Relaxed point defects in Tl3TaO4 (Imm2)

Each is one defect in a periodic cell, named by the atoms that it adds and removes. Nearby atoms may have rearranged, and its site needn't be the most stable one. Unless it was free, the lattice is the bulk crystal's, which may come from another functional.

One O vacancy (O23Ta6Tl18, charge +2), loosely relaxed in r2SCAN:
47
Lattice="0 -8.4088 -6.6058 9.2752 -4.2044 -3.3029 3.0917 -4.2044 9.9087" pbc="T T T"
Tl 9.278 -10.721 -8.23
Tl 6.29 -8.441 -6.599
O 6.185 -11.052 -5.919
O 1.44 -8.196 -4.709
O 7.715 -8.454 -4.56
O 4.631 -8.423 -4.643
Ta 3.043 -8.329 -3.668
Tl 6.106 -6.505 -3.562
Tl 6.158 -10.377 -3.546
Ta 9.278 -8.532 -3.538
Tl 9.317 -4.915 -3.48
Tl 2.974 -4.251 -3.271
Tl 9.339 -12.633 -3.243
O 9.248 -10.089 -2.55
O 2.926 -9.843 -2.623
O 3.161 -6.828 -2.609
O 9.277 -7.045 -2.395
O 7.848 -3.997 -1.454
O 7.751 -12.634 -1.297
O 4.637 -4.218 -1.314
O 1.578 -4.281 -1.236
O 10.869 -12.691 -1.086
Ta 6.264 -4.129 -0.389
Ta 6.181 -12.558 -0.28
Tl 3.06 -10.556 -0.269
Tl 9.002 -14.607 -0.16
Tl 9.207 -10.637 -0.164
Tl 3.188 -6.17 -0.229
Tl 3.184 -2.313 -0.227
Tl 6.128 -8.435 0.015
Tl 9.274 -6.184 0.009
O 6.418 -5.639 0.649
O 6.298 -11.029 0.766
O 7.662 -8.377 1.998
O 4.571 -8.41 2.138
O 10.826 -8.282 2.051
Ta 9.232 -8.382 3.033
Tl 6.261 -6.321 3.028
Tl 6.422 -10.406 3.086
Ta 3.108 -8.383 3.204
Tl 3.084 -4.102 3.311
O 9.232 -9.956 4.008
O 9.117 -6.914 4.146
O 3.077 -6.795 4.055
O 4.568 -4.097 5.366
Tl 3.096 -5.994 6.425
O 6.164 -5.667 7.382

One O vacancy (O23Ta6Tl18, charge +1, atomic moments summing to 0.5 μB), relaxed in r2SCAN:
47
Lattice="0 -8.4088 -6.6058 9.2752 -4.2044 -3.3029 3.0917 -4.2044 9.9087" pbc="T T T"
Tl 9.302 -10.542 -7.336
Tl 6.247 -8.436 -6.617
O 6.188 -11.091 -5.914
O 1.513 -8.292 -4.754
O 4.672 -8.46 -4.65
O 7.712 -8.456 -4.578
Ta 3.064 -8.377 -3.695
Tl 6.175 -10.375 -3.573
Ta 9.278 -8.448 -3.555
Tl 6.133 -6.498 -3.56
Tl 9.279 -4.521 -3.385
Tl 3.045 -4.202 -3.295
Tl 9.289 -12.583 -3.25
O 3.097 -6.845 -2.659
O 2.947 -9.888 -2.633
O 9.269 -9.96 -2.493
O 9.269 -6.9 -2.513
O 7.786 -4.069 -1.441
O 7.753 -12.645 -1.277
O 1.572 -4.261 -1.266
O 4.61 -4.251 -1.316
O 10.815 -12.725 -1.168
Ta 6.238 -4.181 -0.384
Ta 6.176 -12.581 -0.269
Tl 3.045 -10.587 -0.283
Tl 3.128 -6.173 -0.295
Tl 9.115 -14.626 -0.203
Tl 9.237 -10.671 -0.152
Tl 3.149 -2.304 -0.205
Tl 9.266 -6.122 -0.132
Tl 6.172 -8.442 -0.025
O 6.392 -5.707 0.648
O 6.263 -11.053 0.774
O 4.619 -8.413 2.021
O 7.671 -8.404 1.982
O 10.844 -8.358 2.023
Ta 9.248 -8.405 3.001
Tl 6.253 -6.377 3.004
Tl 6.302 -10.388 3.098
Ta 3.115 -8.391 3.056
Tl 3.096 -4.144 3.32
O 9.242 -9.951 4.018
O 3.092 -6.894 4.071
O 9.171 -6.906 4.079
O 4.575 -4.14 5.36
Tl 3.103 -6.071 6.436
O 6.149 -5.681 7.403

One Tl vacancy (O24Ta6Tl17, charge -1), relaxed in r2SCAN:
47
Lattice="0 -8.4088 -6.6058 9.2752 -4.2044 -3.3029 3.0917 -4.2044 9.9087" pbc="T T T"
Tl 6.22 -8.52 -6.672
O 6.136 -11.06 -5.963
O 1.616 -8.59 -4.708
O 7.684 -8.474 -4.673
O 4.709 -8.477 -4.639
Ta 9.272 -8.513 -3.682
Tl 6.173 -10.393 -3.614
Ta 3.128 -8.415 -3.645
Tl 6.257 -6.492 -3.554
Tl 3.041 -4.314 -3.371
Tl 9.274 -12.662 -3.309
O 9.265 -10.059 -2.658
O 3.15 -6.837 -2.664
O 9.272 -7.049 -2.573
O 3.173 -9.874 -2.507
O 7.677 -4.378 -1.411
O 1.584 -4.285 -1.369
O 7.764 -12.598 -1.288
O 10.769 -12.575 -1.295
O 4.572 -4.264 -1.349
Ta 6.158 -4.217 -0.358
Ta 6.179 -12.591 -0.289
Tl 9.265 -10.634 -0.301
Tl 3.11 -6.182 -0.315
Tl 9.29 -6.077 -0.341
Tl 9.311 -14.507 -0.152
Tl 3.12 -10.629 -0.199
Tl 3.018 -2.295 -0.243
Tl 6.224 -8.323 0.025
O 6.174 -11.077 0.774
O 6.12 -5.695 0.76
O 4.687 -8.375 1.992
O 10.864 -8.364 2.031
O 7.682 -8.342 2.048
Ta 9.28 -8.377 3.032
Ta 3.096 -8.346 2.998
Tl 6.188 -10.299 3.097
Tl 6.154 -6.411 3.085
Tl 3.059 -4.132 3.327
Tl 3.11 -12.278 3.42
O 9.278 -9.919 4.04
O 3.104 -6.8 4.031
O 3.093 -9.829 4.057
O 9.291 -6.895 4.136
O 4.59 -4.173 5.32
Tl 3.097 -6.13 6.374
O 6.159 -5.699 7.363

One interstitial O atom (O25Ta6Tl18, charge -2), loosely relaxed in r2SCAN:
49
Lattice="0 -8.4088 -6.6058 9.2752 -4.2044 -3.3029 3.0917 -4.2044 9.9087" pbc="T T T"
Tl 9.263 -10.624 -6.895
O 6.055 -11.262 -5.786
O 4.622 -8.457 -4.696
O 1.46 -8.395 -4.717
O 7.735 -8.608 -4.648
Ta 3.037 -8.424 -3.705
Tl 6.051 -6.248 -3.727
Tl 6.156 -10.333 -3.516
Ta 9.195 -8.377 -3.502
Tl 9.325 -12.534 -3.3
O 3.044 -6.896 -2.666
O 9.131 -6.725 -2.651
O 2.963 -9.92 -2.629
O 9.104 -9.705 -2.241
O 10.919 -12.422 -1.386
O 4.579 -4.271 -1.364
O 7.785 -12.592 -1.33
O 7.743 -4.155 -1.312
O 1.564 -4.315 -1.064
Tl 9.209 -14.762 -0.409
Ta 6.242 -12.627 -0.28
Tl 3.093 -6.192 -0.324
Tl 9.265 -6.15 -0.265
Ta 6.15 -4.278 -0.339
Tl 3.119 -2.326 -0.283
Tl 2.945 -10.612 -0.204
Tl 9.313 -10.743 -0.059
Tl 6.238 -8.497 0.061
O 6.245 -5.846 0.642
O 6.287 -11.166 0.865
O 7.822 -8.416 2.066
O 4.789 -8.333 2.131
O 10.942 -8.4 2.258
Ta 3.131 -8.376 3.025
Tl 6.288 -6.417 3.053
Tl 6.251 -10.303 3.172
Tl 9.321 -12.652 3.263
Ta 9.243 -8.378 3.285
Tl 2.982 -4.273 3.528
O 9.666 -6.522 3.721
O 9.709 -10.206 3.793
O 3.079 -9.966 3.975
O 3.048 -6.967 4.213
O 8.259 -8.348 4.993
O 4.685 -4.173 5.315
Tl 6.035 -8.367 6.433
Tl 12.264 -8.394 6.536
Tl 2.941 -6.127 6.589
O 6.318 -5.793 7.307

One interstitial O atom (O25Ta6Tl18, charge -1, atomic moments summing to 0.8 μB), loosely relaxed in r2SCAN:
49
Lattice="0 -8.4088 -6.6058 9.2752 -4.2044 -3.3029 3.0917 -4.2044 9.9087" pbc="T T T"
Tl 9.267 -10.635 -6.898
Tl 6.18 -8.545 -6.667
O 6.085 -11.255 -5.792
O 7.7 -8.585 -4.669
O 4.617 -8.453 -4.694
O 1.466 -8.401 -4.698
Ta 3.043 -8.42 -3.691
Tl 6.051 -6.284 -3.749
Tl 6.161 -10.35 -3.508
Ta 9.179 -8.392 -3.544
Tl 9.289 -12.518 -3.248
O 3.056 -6.885 -2.668
O 9.103 -6.751 -2.674
O 2.979 -9.915 -2.599
O 9.1 -9.757 -2.315
O 10.892 -12.428 -1.372
O 4.577 -4.258 -1.356
O 7.732 -12.612 -1.293
O 7.74 -4.152 -1.346
O 1.544 -4.309 -1.124
Tl 9.273 -14.685 -0.257
Tl 2.896 -10.678 -0.332
Tl 3.08 -6.181 -0.333
Tl 9.24 -6.16 -0.296
Ta 6.162 -4.272 -0.348
Ta 6.202 -12.601 -0.224
Tl 3.093 -2.343 -0.231
Tl 9.288 -10.711 -0.079
Tl 6.266 -8.506 0.055
O 6.261 -5.845 0.625
O 6.306 -11.134 0.905
O 4.765 -8.353 2.076
O 7.81 -8.386 2.112
O 10.901 -8.399 2.161
Ta 3.128 -8.363 3.007
Tl 6.249 -6.424 3.017
Tl 6.214 -10.294 3.199
Ta 9.286 -8.442 3.259
Tl 3.045 -4.332 3.455
O 9.664 -10.231 3.771
O 9.889 -6.617 3.881
O 3.081 -9.936 3.981
O 3.084 -6.919 4.164
O 8.388 -8.195 5.004
O 4.598 -4.08 5.417
Tl 12.304 -8.395 6.53
Tl 6.091 -8.34 6.483
Tl 2.967 -6.191 6.544
O 6.225 -5.755 7.375

One interstitial Tl atom (O24Ta6Tl19, charge +3), loosely relaxed in r2SCAN:
49
Lattice="0 -8.4088 -6.6058 9.2752 -4.2044 -3.3029 3.0917 -4.2044 9.9087" pbc="T T T"
Tl 9.215 -10.689 -7.054
O 6.081 -11.119 -6.075
O 7.699 -8.46 -4.705
O 1.551 -8.417 -4.643
O 4.648 -8.439 -4.641
Tl 6.188 -10.427 -3.663
Ta 9.243 -8.471 -3.641
Ta 3.103 -8.421 -3.617
Tl 6.236 -6.51 -3.585
Tl 9.193 -12.481 -3.204
Tl 2.974 -4.698 -3.039
O 3.128 -9.946 -2.575
O 9.237 -6.917 -2.648
O 9.169 -9.935 -2.524
O 3.113 -6.858 -2.534
O 4.574 -4.284 -1.505
O 7.753 -4.154 -1.478
O 1.606 -4.351 -1.269
O 10.849 -12.401 -1.242
O 7.825 -12.363 -1.106
Ta 6.165 -4.215 -0.517
Tl 9.271 -6.16 -0.329
Tl 9.298 -14.489 -0.163
Ta 6.224 -12.466 -0.184
Tl 2.984 -10.512 -0.163
Tl 9.38 -10.504 -0.168
Tl 6.18 -8.625 -0.162
Tl 3.078 -2.283 -0.232
Tl 3.088 -6.267 0.009
O 6.237 -5.757 0.548
O 5.983 -10.997 0.917
O 7.691 -8.3 1.912
O 4.707 -8.173 1.99
O 10.895 -8.215 2.118
Tl 6.364 -6.498 2.573
Ta 3.159 -8.406 3.018
Ta 9.251 -8.309 2.997
Tl 9.17 -12.709 3.213
Tl 6.177 -10.297 3.215
Tl 3.063 -4.064 3.393
Tl 11.899 -10.32 3.509
O 3.227 -10.088 3.768
O 9.378 -9.88 3.981
O 9.104 -6.852 4.107
O 3.261 -7.145 4.419
Tl 5.38 -6.743 5.181
O 4.771 -4.373 5.263
O 6.271 -5.688 7.319
Tl 3.169 -4.269 9.774

One interstitial Tl atom (O24Ta6Tl19, charge +1), loosely relaxed in r2SCAN:
49
Lattice="0 -8.4088 -6.6058 9.2752 -4.2044 -3.3029 3.0917 -4.2044 9.9087" pbc="T T T"
Tl 9.296 -10.519 -6.889
Tl 6.166 -8.431 -6.582
O 5.96 -10.99 -5.801
O 1.404 -8.36 -4.592
O 4.574 -8.341 -4.573
O 7.617 -8.499 -4.522
Ta 2.982 -8.377 -3.594
Tl 6.055 -10.257 -3.455
Ta 9.18 -8.41 -3.501
Tl 6.162 -6.468 -3.477
Tl 9.342 -12.5 -3.353
Tl 9.231 -4.215 -3.291
Tl 3.053 -4.204 -3.192
O 2.993 -9.958 -2.608
O 9.295 -9.954 -2.472
O 2.926 -6.896 -2.487
O 9.007 -6.904 -2.434
O 10.943 -12.763 -1.459
O 7.917 -12.725 -1.323
O 7.637 -4.002 -1.288
O 1.499 -4.134 -1.179
O 4.505 -4.283 -1.15
Tl 9.423 -14.606 -0.253
Ta 6.346 -12.692 -0.317
Tl 3.297 -10.764 -0.311
Tl 9.442 -10.838 -0.181
Tl 2.965 -6.158 -0.193
Ta 6.108 -4.107 -0.214
Tl 3.067 -2.212 -0.182
Tl 6.335 -8.576 -0.062
Tl 8.814 -5.885 -0.096
O 6.283 -11.108 0.647
O 6.409 -5.575 0.904
O 7.919 -8.621 1.911
O 4.839 -8.517 1.872
O 11.033 -8.46 2.071
Ta 3.25 -8.475 2.837
Tl 4.41 -4.899 2.811
Tl 6.227 -10.493 3.022
Ta 9.43 -8.578 3.022
Tl 1.812 -3.566 3.004
Tl 6.718 -6.804 3.231
O 3.23 -6.875 3.798
O 3.276 -9.931 3.968
O 9.47 -10.083 4.075
O 9.21 -7.061 4.059
O 4.808 -4.376 5.231
Tl 3.223 -6.241 6.207
O 6.342 -5.748 7.413

One interstitial Tl atom (O24Ta6Tl19, charge +2, atomic moments summing to 0.8 μB), loosely relaxed in r2SCAN:
49
Lattice="0 -8.4088 -6.6058 9.2752 -4.2044 -3.3029 3.0917 -4.2044 9.9087" pbc="T T T"
Tl 9.22 -10.668 -7.081
Tl 6.032 -8.526 -6.681
O 6.15 -11.161 -6.056
O 7.699 -8.471 -4.716
O 4.66 -8.46 -4.596
O 1.55 -8.384 -4.613
Tl 6.208 -10.466 -3.653
Ta 9.252 -8.483 -3.662
Ta 3.1 -8.508 -3.583
Tl 6.232 -6.552 -3.564
Tl 9.203 -12.485 -3.226
Tl 3.032 -4.872 -3.084
O 3.085 -10.102 -2.652
O 9.243 -6.924 -2.672
O 9.177 -9.943 -2.538
O 3.141 -7.074 -2.358
O 7.785 -4.106 -1.577
O 4.588 -4.209 -1.535
O 10.849 -12.434 -1.336
O 1.598 -4.36 -1.305
O 7.814 -12.37 -1.096
Ta 6.204 -4.195 -0.595
Tl 9.261 -6.167 -0.356
Tl 3.078 -2.35 -0.252
Tl 9.252 -14.466 -0.169
Tl 3.038 -10.564 -0.213
Tl 9.371 -10.522 -0.17
Ta 6.213 -12.416 -0.143
Tl 6.17 -8.544 -0.107
Tl 3.138 -6.228 0.075
O 6.272 -5.79 0.366
O 6.036 -10.93 0.948
O 7.708 -8.271 1.934
O 10.883 -8.253 2.121
O 4.709 -8.069 2.06
Tl 6.459 -6.266 2.563
Ta 3.122 -8.386 2.998
Ta 9.247 -8.316 3.02
Tl 3.248 -12.651 3.141
Tl 6.172 -10.2 3.239
Tl 3.071 -4.17 3.398
Tl 11.865 -10.346 3.524
O 3.246 -10.074 3.747
O 9.349 -9.896 4.003
O 9.141 -6.853 4.13
O 3.025 -7.136 4.391
Tl 5.27 -6.74 5.215
O 4.724 -4.2 5.335
O 6.235 -5.589 7.422

O in place of one Ta atom (O25Ta5Tl18, charge -1, atomic moments summing to 1.6 μB), loosely relaxed in r2SCAN:
48
Lattice="0 -8.4088 -6.6058 9.2752 -4.2044 -3.3029 3.0917 -4.2044 9.9087" pbc="T T T"
Tl 5.826 -8.562 -6.664
Tl 9.573 -10.012 -5.761
O 6.464 -11.06 -5.746
O 1.508 -8.903 -4.73
O 4.583 -8.392 -4.555
O 7.655 -8.224 -4.38
O 9.366 -10.804 -3.683
Tl 9.385 -13.126 -3.567
Ta 2.966 -8.571 -3.622
O 8.77 -7.842 -3.647
Tl 5.876 -6.348 -3.584
Tl 6.577 -10.402 -3.433
O 8.567 -6.663 -3.01
O 2.63 -7.032 -2.634
O 3.079 -10 -2.464
O 1.82 -4.282 -1.835
O 7.793 -12.487 -1.5
O 10.856 -12.52 -1.337
Tl 9.351 -10.499 -1.266
O 7.793 -4.385 -1.288
O 4.741 -3.976 -1.276
Tl 2.729 -2.525 -0.504
Ta 6.31 -12.554 -0.357
Tl 9.188 -6.298 -0.423
Tl 2.865 -6.075 -0.332
Ta 6.274 -4.151 -0.232
Tl 3.156 -10.703 -0.143
Tl 9.362 -14.447 -0.012
Tl 6.184 -8.327 0.115
O 6.356 -11.097 0.782
O 6.148 -5.678 0.812
O 10.877 -8.325 2.145
O 4.72 -8.38 2.152
O 7.706 -8.295 2.168
Tl 6.19 -10.308 3.112
Ta 9.303 -8.523 3.14
Ta 3.091 -8.316 3.091
Tl 6.194 -6.403 3.141
Tl 3.073 -4.188 3.39
Tl 3.078 -12.23 3.458
O 9.272 -10.231 3.87
O 3.099 -6.789 4.134
O 3.018 -9.79 4.188
O 9.355 -7.327 4.533
O 4.659 -4.12 5.368
Tl 6.462 -8.331 6.372
Tl 3.155 -6.153 6.505
O 6.392 -5.732 7.202

O in place of one Ta atom (O25Ta5Tl18, charge -2, atomic moments summing to 0.9 μB), loosely relaxed in r2SCAN:
48
Lattice="0 -8.4088 -6.6058 9.2752 -4.2044 -3.3029 3.0917 -4.2044 9.9087" pbc="T T T"
Tl 5.743 -8.619 -6.658
Tl 9.387 -10.02 -5.966
O 6.393 -11.121 -5.706
O 1.506 -8.787 -4.621
O 4.604 -8.35 -4.536
O 7.649 -8.195 -4.314
Tl 9.391 -13.012 -3.56
O 9.274 -10.757 -3.577
Ta 3.015 -8.535 -3.558
O 8.771 -7.866 -3.573
Tl 5.9 -6.292 -3.619
Tl 6.655 -10.411 -3.401
O 8.584 -6.731 -2.867
O 2.764 -7.006 -2.552
O 3.12 -10.005 -2.443
O 1.802 -4.128 -1.847
O 7.793 -12.496 -1.483
O 10.86 -12.45 -1.393
O 7.806 -4.337 -1.278
O 4.772 -3.95 -1.336
Tl 9.348 -10.451 -1.22
Tl 2.783 -2.49 -0.502
Ta 6.302 -12.549 -0.351
Tl 9.23 -6.238 -0.302
Tl 2.624 -5.907 -0.342
Ta 6.262 -4.17 -0.25
Tl 3.118 -10.735 -0.136
Tl 9.364 -14.478 -0.042
Tl 6.204 -8.303 0.052
O 6.148 -5.736 0.743
O 6.343 -11.096 0.793
O 4.742 -8.317 2.057
O 10.863 -8.311 2.105
O 7.712 -8.276 2.163
Ta 3.112 -8.342 2.996
Tl 6.171 -10.294 3.102
Ta 9.313 -8.545 3.116
Tl 6.215 -6.402 3.096
Tl 3.128 -12.37 3.42
Tl 3.105 -4.253 3.432
O 9.28 -10.273 3.796
O 3.049 -9.922 3.92
O 3.143 -6.936 4.204
O 9.404 -7.396 4.542
O 4.643 -4.143 5.392
Tl 6.393 -8.368 6.392
Tl 3.198 -6.299 6.601
O 6.41 -5.72 7.204

O in place of one Tl atom (O25Ta6Tl17, charge -1), loosely relaxed in r2SCAN:
48
Lattice="0 -8.4088 -6.6058 9.2752 -4.2044 -3.3029 3.0917 -4.2044 9.9087" pbc="T T T"
O 6.1 -11.038 -6.253
O 1.597 -8.829 -4.816
O 4.663 -8.715 -4.699
O 7.685 -8.704 -4.696
Tl 6.167 -10.571 -3.836
Ta 9.26 -8.57 -3.699
Ta 3.078 -8.474 -3.743
Tl 6.182 -6.642 -3.467
Tl 9.293 -12.613 -3.126
O 3.101 -6.765 -3.011
O 9.228 -6.945 -2.812
O 9.267 -9.941 -2.465
O 3.082 -9.698 -2.368
O 7.666 -4.558 -1.547
O 4.582 -4.485 -1.465
O 1.564 -4.48 -1.381
O 7.783 -12.591 -1.107
O 10.789 -12.574 -1.066
Tl 3.111 -6.355 -0.575
Ta 6.159 -4.289 -0.487
Tl 9.241 -6.233 -0.437
Ta 6.172 -12.517 -0.151
Tl 3.085 -2.428 -0.156
Tl 3.108 -10.558 -0.095
Tl 9.29 -10.563 -0.121
Tl 0.015 -0.086 -0.064
Tl 9.289 -14.511 -0.042
Tl 6.232 -8.348 0.155
O 6.15 -10.949 0.841
O 6.163 -5.617 0.793
O 4.692 -8.288 2.15
O 7.693 -8.339 2.195
O 10.858 -8.333 2.162
Tl 6.18 -6.294 3.133
Tl 9.371 -12.712 3.191
Tl 6.168 -10.326 3.214
Ta 9.285 -8.336 3.183
Ta 3.128 -8.245 3.165
Tl 3.053 -4.022 3.408
O 3.29 -10.125 3.909
O 3.105 -6.518 3.887
O 9.309 -9.843 4.238
O 9.288 -6.812 4.236
O 3.179 -9.064 4.986
O 4.604 -4.136 5.424
Tl 3.108 -6.117 6.329
Tl 5.981 -8.504 6.44
O 6.117 -5.558 7.578

O in place of one Tl atom (O25Ta6Tl17, charge -3), loosely relaxed in r2SCAN:
48
Lattice="0 -8.4088 -6.6058 9.2752 -4.2044 -3.3029 3.0917 -4.2044 9.9087" pbc="T T T"
Tl 6.999 -8.837 -6.78
O 9.261 -9.313 -5.935
O 6.593 -11.146 -5.776
Tl 9.3 -11.676 -5.232
O 1.52 -8.765 -4.787
O 4.535 -8.5 -4.415
O 7.381 -8.312 -4.445
Ta 9.29 -8.54 -4.065
Ta 2.908 -8.553 -3.573
Tl 6.169 -10.231 -3.473
Tl 6.078 -6.521 -3.47
Tl 2.189 -4.663 -3.549
O 9.247 -10.09 -3.036
O 9.364 -6.966 -3.006
O 2.701 -6.973 -2.58
O 2.89 -10.026 -2.449
O 7.8 -4.571 -1.334
O 7.686 -12.592 -1.176
O 1.93 -4.216 -1.174
O 10.89 -12.589 -1.134
O 4.794 -4.26 -1.089
Tl 9.289 -10.709 -0.709
Tl 9.312 -6.506 -0.688
Tl 9.25 -14.446 -0.489
Tl 3.189 -6.073 -0.269
Ta 6.094 -12.512 -0.212
Ta 6.374 -4.319 -0.165
Tl 3.118 -2.349 -0.197
Tl 2.887 -10.593 -0.106
Tl 12.295 -16.654 0.036
Tl 6.113 -8.393 0.102
O 6.067 -10.934 0.761
O 6.294 -5.78 0.966
O 10.868 -8.595 2.036
O 7.669 -8.5 2.002
O 4.745 -8.434 2.156
Ta 9.263 -8.401 2.978
Tl 6.265 -10.434 3.155
Ta 3.178 -8.421 3.187
Tl 6.298 -6.491 3.266
Tl 3.096 -4.304 3.399
O 9.329 -6.745 3.785
O 3.176 -9.964 4.176
O 9.158 -9.714 4.246
O 3.247 -6.904 4.27
O 4.526 -4.168 5.367
Tl 3.15 -6.077 6.574
O 6.01 -5.54 7.521

O in place of one Tl atom (O25Ta6Tl17, charge -2, atomic moments summing to 0.8 μB), loosely relaxed in r2SCAN:
48
Lattice="0 -8.4088 -6.6058 9.2752 -4.2044 -3.3029 3.0917 -4.2044 9.9087" pbc="T T T"
Tl 6.837 -8.824 -6.787
O 9.146 -9.311 -5.954
O 6.618 -11.163 -5.79
Tl 9.239 -11.772 -5.09
O 1.536 -8.821 -4.874
O 4.564 -8.479 -4.504
O 7.401 -8.327 -4.446
Ta 9.321 -8.549 -4.053
Ta 2.92 -8.554 -3.674
Tl 6.094 -6.572 -3.553
Tl 1.931 -4.851 -3.613
Tl 6.135 -10.28 -3.473
O 9.295 -10.11 -3.051
O 9.401 -7.026 -2.967
O 2.644 -6.966 -2.7
O 2.931 -9.992 -2.516
O 7.808 -4.602 -1.347
O 1.926 -4.247 -1.261
O 10.89 -12.604 -1.061
O 7.684 -12.545 -1.137
O 4.792 -4.293 -1.097
Tl 9.316 -10.703 -0.678
Tl 9.328 -6.519 -0.658
Tl 9.22 -14.441 -0.459
Tl 3.221 -6.113 -0.324
Ta 6.098 -12.475 -0.155
Ta 6.384 -4.333 -0.181
Tl 3.136 -2.391 -0.215
Tl 2.881 -10.512 -0.145
Tl 12.275 -16.6 0.044
Tl 6.127 -8.387 0.113
O 6.07 -10.899 0.827
O 6.314 -5.777 0.974
O 7.679 -8.5 2.023
O 10.886 -8.525 2.025
O 4.743 -8.39 2.175
Ta 9.283 -8.38 2.977
Tl 6.272 -10.366 3.166
Ta 3.197 -8.404 3.23
Tl 6.333 -6.457 3.271
Tl 3.14 -4.305 3.412
O 9.301 -6.735 3.807
O 3.278 -9.939 4.248
O 9.243 -9.721 4.23
O 3.25 -6.896 4.317
O 4.531 -4.135 5.424
Tl 3.13 -5.999 6.604
O 6.038 -5.51 7.569

Ta in place of one O atom (O23Ta7Tl18, charge +1), loosely relaxed in r2SCAN:
48
Lattice="0 -8.4088 -6.6058 9.2752 -4.2044 -3.3029 3.0917 -4.2044 9.9087" pbc="T T T"
Tl 9.309 -10.429 -6.788
O 6.003 -11.111 -6.107
O 4.353 -8.434 -5.095
O 7.598 -8.428 -4.54
Ta 2.763 -8.565 -4.1
Tl 5.891 -10.395 -3.655
Tl 5.804 -6.626 -3.673
Ta 9.186 -8.559 -3.605
Tl 9.299 -12.641 -3.061
O 2.516 -7.04 -3.109
O 3.044 -10.019 -3.006
O 9.101 -10.041 -2.552
O 9.459 -7.055 -2.419
Ta 9.334 -5.264 -1.876
O 7.778 -4.26 -1.531
O 1.384 -4.512 -1.405
O 4.583 -4.462 -1.442
O 7.869 -12.742 -1.103
O 10.855 -12.542 -1.138
Tl 3.017 -6.428 -0.654
Ta 6.133 -4.264 -0.451
Tl 3.223 -10.477 -0.343
Ta 6.272 -12.529 -0.163
Tl 9.308 -10.623 -0.089
Tl 3.177 -2.305 -0.072
Tl 9.468 -14.551 -0.037
Tl 6.309 -8.373 0.053
O 6.219 -5.658 0.718
O 6.527 -10.96 0.795
Tl 9.624 -6.045 0.913
O 4.722 -8.256 1.996
O 11.012 -8.459 2.129
O 7.809 -8.261 2.152
Tl 3.806 -12.128 2.399
Tl 9.344 -12.567 3.14
Ta 3.215 -8.393 3.087
Ta 9.416 -8.368 3.123
Tl 6.241 -6.378 3.083
Tl 6.37 -10.198 3.182
Tl 3.21 -4.423 3.402
O 3.299 -10.021 3.98
O 9.3 -9.985 4.034
O 3.261 -7.001 4.303
O 9.491 -6.968 4.321
O 4.805 -3.97 5.299
Tl 6.107 -8.09 6.547
Tl 3.122 -6.111 6.603
O 6.066 -5.606 7.563

Ta in place of one O atom (O23Ta7Tl18, charge +2, atomic moments summing to 0.6 μB), loosely relaxed in r2SCAN:
48
Lattice="0 -8.4088 -6.6058 9.2752 -4.2044 -3.3029 3.0917 -4.2044 9.9087" pbc="T T T"
Tl 9.26 -10.324 -6.798
O 5.969 -11.118 -6.091
O 4.362 -8.453 -4.989
O 7.584 -8.475 -4.56
Ta 2.736 -8.591 -4.088
Tl 5.942 -10.415 -3.663
Ta 9.173 -8.571 -3.62
Tl 5.861 -6.632 -3.646
O 2.38 -7.061 -3.152
Tl 9.34 -12.65 -3.091
O 2.908 -10.007 -2.924
O 9.113 -10.066 -2.588
O 9.366 -7.058 -2.421
Ta 9.304 -5.244 -1.979
O 7.802 -4.227 -1.509
O 1.386 -4.485 -1.406
O 4.573 -4.472 -1.406
O 10.87 -12.495 -1.162
O 7.89 -12.702 -1.145
Tl 2.989 -6.444 -0.688
Tl 3.228 -10.498 -0.467
Ta 6.141 -4.261 -0.443
Ta 6.31 -12.575 -0.159
Tl 9.309 -10.612 -0.129
Tl 3.186 -2.388 -0.103
Tl 9.481 -14.523 -0.04
Tl 6.281 -8.412 0.074
O 6.299 -5.661 0.709
O 6.473 -11.027 0.843
Tl 9.466 -6.149 0.863
O 4.747 -8.217 2.022
O 11.025 -8.407 2.14
O 7.831 -8.273 2.174
Tl 3.9 -11.932 2.451
Tl 9.298 -12.556 3.142
Ta 3.216 -8.35 3.077
Tl 6.273 -6.352 3.089
Tl 6.444 -10.148 3.217
Ta 9.44 -8.377 3.151
Tl 3.224 -4.459 3.397
O 3.279 -9.988 3.967
O 9.327 -9.991 4.064
O 3.233 -6.972 4.309
O 9.517 -6.961 4.324
O 4.763 -4.065 5.397
Tl 6.147 -8.113 6.526
Tl 3.178 -6.085 6.6
O 6.178 -5.676 7.54

Ta in place of one Tl atom (O24Ta7Tl17, charge +4), loosely relaxed in r2SCAN:
48
Lattice="0 -8.4088 -6.6058 9.2752 -4.2044 -3.3029 3.0917 -4.2044 9.9087" pbc="T T T"
Ta 9.251 -12.589 -9.184
Tl 9.349 -9.98 -6.337
O 6.177 -11.126 -5.817
O 1.495 -8.415 -4.839
O 7.837 -8.436 -4.622
O 4.709 -8.385 -4.506
Ta 9.267 -7.725 -3.706
Ta 3.082 -8.47 -3.643
O 9.232 -5.732 -3.621
Tl 6.326 -10.295 -3.472
Tl 5.899 -6.348 -3.543
Tl 9.364 -12.894 -3.318
O 3.054 -10.047 -2.713
O 3.023 -7.049 -2.512
O 9.22 -8.35 -1.999
O 7.777 -4.176 -1.469
O 7.776 -12.668 -1.402
O 1.468 -4.204 -1.26
O 10.834 -12.623 -1.225
O 4.567 -4.239 -1.127
Ta 6.212 -12.62 -0.38
Tl 9.237 -10.624 -0.361
Tl 3.115 -10.727 -0.335
Ta 6.199 -4.21 -0.258
Tl 9.074 -14.564 -0.208
Tl 3.372 -2.133 -0.208
Tl 5.933 -8.469 -0.064
Tl 3.009 -6.174 -0.135
Tl 9.118 -6.828 0.081
O 6.248 -11.044 0.594
O 6.32 -5.708 0.766
O 7.741 -8.412 1.911
O 10.779 -8.4 1.862
O 4.597 -8.443 2.12
Tl 6.361 -10.402 2.934
Ta 3.06 -8.997 2.97
Ta 9.281 -8.44 2.987
O 3.07 -10.992 3.078
Tl 6.126 -6.536 3.095
Tl 3.207 -4.106 3.174
Tl 9.267 -12.498 3.258
O 9.277 -9.988 4.006
O 9.257 -6.908 4.037
O 3.05 -8.333 4.672
O 4.606 -4.27 5.254
Tl 3.103 -6.18 6.212
Tl 6.248 -8.268 6.642
O 6.302 -5.702 7.338
